Relaxed structures: W(110) on HfN(110) (rock salt structure)

The metal film is strained to fit the substrate, and the learned potential PET-MAD placed it. DFT then relaxed the substrate's upper half and the film's two nearest planes, with the rest of the film rigid.

The substrate's slab alone (18 Hf and 18 N atoms), relaxed in r2SCAN+rVV10:
36
Lattice="3.1926 4.515 0 -6.3852 4.515 0 0 0 27.8945" pbc="T T F"
Hf -0.002 0.004 5.5
Hf -3.194 4.519 5.5
Hf -0.002 4.519 5.5
N -3.194 2.262 5.567
N -0.002 2.262 5.567
N -3.194 6.777 5.567
Hf -1.598 2.262 6.962
Hf 1.594 2.262 6.962
N -4.79 4.52 7.036
N -1.597 4.52 7.036
N 1.595 4.52 7.036
Hf -1.598 6.777 6.962
Hf 0 0 8.647
N -3.193 2.257 8.647
N 0 2.257 8.647
Hf -3.193 4.515 8.647
Hf 0 4.515 8.647
N -3.193 6.772 8.647
N -4.789 4.516 10.25
N -1.596 4.516 10.25
N 1.596 4.516 10.25
Hf -1.596 2.258 10.284
Hf 1.597 2.258 10.284
Hf -1.596 6.773 10.284
N 0 2.256 11.884
Hf -3.192 4.513 11.947
Hf 0.001 4.513 11.947
N -3.192 6.771 11.884
N 0 6.771 11.884
Hf -3.192 9.028 11.947
N -4.788 4.515 13.342
N -1.596 4.515 13.342
N 1.597 4.515 13.342
Hf -1.596 2.255 13.413
Hf -4.788 6.77 13.413
Hf -1.596 6.77 13.413

The strained film alone (24 W atoms), relaxed in r2SCAN+rVV10:
24
Lattice="3.1926 4.515 0 -6.3852 4.515 0 0 0 27.8945" pbc="T T F"
W 0.843 2.591 15.66
W -1.818 3.343 15.66
W -4.478 4.096 15.66
W 2.439 4.848 15.66
W -0.221 5.601 15.66
W -2.882 6.353 15.66
W -1.285 1.837 17.796
W 0.311 4.094 17.796
W -2.35 4.847 17.796
W -5.01 5.599 17.796
W -0.753 7.104 17.796
W -3.414 7.857 17.796
W 0.843 2.589 20.03
W -1.818 3.342 20.03
W -4.478 4.094 20.03
W 2.439 4.847 20.03
W -0.221 5.599 20.03
W -2.882 6.352 20.03
W -1.285 1.836 22.266
W 0.311 4.094 22.266
W -2.35 4.847 22.266
W -5.01 5.599 22.266
W -0.753 7.104 22.266
W -3.414 7.856 22.266
